Relaxed crystal structures

LaRh2Si2N (I4/mmm), relaxed in r2SCAN:
{"group": "I4/mmm", "cell": {"a": 4.03, "c": 11.715}, "sites": [["La", "2a", 0, 0, 0], ["Rh", "4d", 0, 0.5, 0.25], ["Si", "4e", 0, 0, 0.3525], ["N", "2b", 0, 0, 0.5]]}

LaOs3Si2 (P6/mmm), relaxed in r2SCAN:
{"group": "P6/mmm", "cell": {"a": 5.618, "c": 3.701}, "sites": [["La", "1a", 0, 0, 0], ["Os", "3g", 0.5, 0, 0.5], ["Si", "2c", "1/3", "2/3", 0]]}

LaTcRh2Si2 (Cmmm), relaxed in r2SCAN:
{"group": "Cmmm", "cell": {"a": 5.616, "b": 10.195, "c": 3.523}, "sites": [["La", "2a", 0, 0, 0], ["Tc", "2c", 0.5, 0, 0.5], ["Rh", "4f", 0.25, 0.25, 0.5], ["Si", "4i", 0, 0.3319, 0]]}

LaPdSi (P-6m2), relaxed in PBEsol:
{"group": "P-6m2", "cell": {"a": 4.214, "c": 4.243}, "sites": [["La", "1a", 0, 0, 0], ["Pd", "1d", "1/3", "2/3", 0.5], ["Si", "1f", "2/3", "1/3", 0.5]]}

SrLaPt2Si2 (P-6m2), relaxed in r2SCAN:
{"group": "P-6m2", "cell": {"a": 4.187, "c": 9.013}, "sites": [["La", "1a", 0, 0, 0], ["Sr", "1b", 0, 0, 0.5], ["Pt", "2h", "1/3", "2/3", 0.2469], ["Si", "2i", "2/3", "1/3", 0.2353]]}

SrLaPt2Si2 (Imm2), relaxed in r2SCAN:
{"group": "Imm2", "cell": {"a": 4.36, "b": 4.316, "c": 14.289}, "sites": [["La", "2a", 0, 0, 0], ["Sr", "2b", 0, 0.5, 0.2525], ["Pt", "2a", 0, 0, 0.5878], ["Pt", "2b", 0, 0.5, 0.839], ["Si", "2a", 0, 0, 0.42], ["Si", "2b", 0, 0.5, 0.6683]]}

LaAcPt2Si2 (P-6m2), relaxed in PBEsol:
{"group": "P-6m2", "cell": {"a": 4.202, "c": 8.829}, "sites": [["La", "1a", 0, 0, 0], ["Ac", "1b", 0, 0, 0.5], ["Pt", "2h", "1/3", "2/3", 0.2458], ["Si", "2i", "2/3", "1/3", 0.2388]]}

LaThPt2Si2 (P-6m2), relaxed in PBEsol:
{"group": "P-6m2", "cell": {"a": 4.216, "c": 8.292}, "sites": [["La", "1a", 0, 0, 0], ["Th", "1b", 0, 0, 0.5], ["Pt", "2h", "1/3", "2/3", 0.2627], ["Si", "2i", "2/3", "1/3", 0.254]]}

LaYPt2Si2 (P-6m2), relaxed in r2SCAN:
{"group": "P-6m2", "cell": {"a": 4.212, "c": 8.176}, "sites": [["La", "1a", 0, 0, 0], ["Y", "1b", 0, 0, 0.5], ["Pt", "2h", "1/3", "2/3", 0.2817], ["Si", "2i", "2/3", "1/3", 0.2538]]}
